Relaxed point defects in ScSAs (Pnma)

Each is one defect in a periodic cell, named by the atoms that it adds and removes. Nearby atoms may have rearranged, and its site needn't be the most stable one. Unless it was free, the lattice is the bulk crystal's, which may come from another functional.

One Sc vacancy (As24S24Sc23), relaxed in r2SCAN:
71
Lattice="-6.6167 0 10.2144 -6.6167 0 -10.2144 6.6167 -10.5191 0" pbc="T T T"
S -3.548 -4.389 -8.386
Sc -1.477 -9.642 -8.162
Sc -1.589 -6.136 -8.246
Sc -4.899 -2.563 -7.08
S -0.277 -7.804 -6.884
S -6.894 -0.96 -6.884
As -2.494 -9.642 -5.412
As -2.505 -6.13 -5.428
As -2.508 -2.633 -5.435
As -4.094 -7.886 -4.793
As -4.11 -4.375 -4.779
As -4.043 -0.881 -4.708
S 0.236 -9.642 -3.269
S -6.384 -6.124 -3.281
S 0.228 -6.137 -3.265
S -6.388 -2.628 -3.265
Sc -1.706 -7.894 -3.176
Sc -8.34 -4.354 -3.172
Sc -1.723 -4.411 -3.173
Sc -8.323 -0.87 -3.175
Sc -1.698 -0.937 -3.075
Sc -5.035 -7.895 -1.94
Sc 1.587 -7.896 -1.919
Sc -5.028 -4.388 -1.929
Sc -5.03 -0.868 -1.919
S -3.102 -9.642 -1.837
S 3.556 -9.642 -1.821
S -3.08 -6.149 -1.824
S -9.697 -2.615 -1.823
S -3.082 -2.65 -1.811
As -7.387 -7.904 -0.31
As -0.775 -7.894 -0.343
As -7.401 -4.382 -0.324
As -0.785 -4.383 -0.324
As -7.391 -0.871 -0.343
As -0.771 -0.861 -0.31
As 0.814 -9.642 0.319
As -5.812 -6.141 0.32
As 0.803 -6.137 0.322
As -5.814 -2.628 0.322
As 0.804 -2.623 0.32
As -5.799 -9.642 0.378
S 3.093 -7.897 1.83
S -3.48 -7.842 1.803
S -3.548 -4.376 1.828
S -10.097 -0.923 1.803
S -3.524 -0.867 1.83
Sc -1.636 -9.642 1.892
Sc -1.594 -6.148 1.918
Sc -8.211 -2.617 1.917
Sc -1.589 -2.628 1.969
Sc -4.899 -6.201 3.134
Sc 1.72 -9.642 3.154
Sc 1.72 -6.138 3.164
Sc -4.897 -2.626 3.164
S -0.234 -7.903 3.276
S -6.839 -4.368 3.284
S -0.223 -4.396 3.284
S -6.851 -0.862 3.276
As -2.922 -9.642 4.446
As -2.508 -6.131 4.779
As -2.506 -2.635 4.787
As -4.11 -4.389 5.436
As -4.094 -0.879 5.421
As -4.043 -7.883 5.506
S 0.14 -9.642 6.861
S -6.384 -2.64 6.934
Sc -1.697 -7.828 7.14
Sc -5.028 -4.376 8.285
Sc -5.035 -0.869 8.275
S -3.083 -6.115 8.403
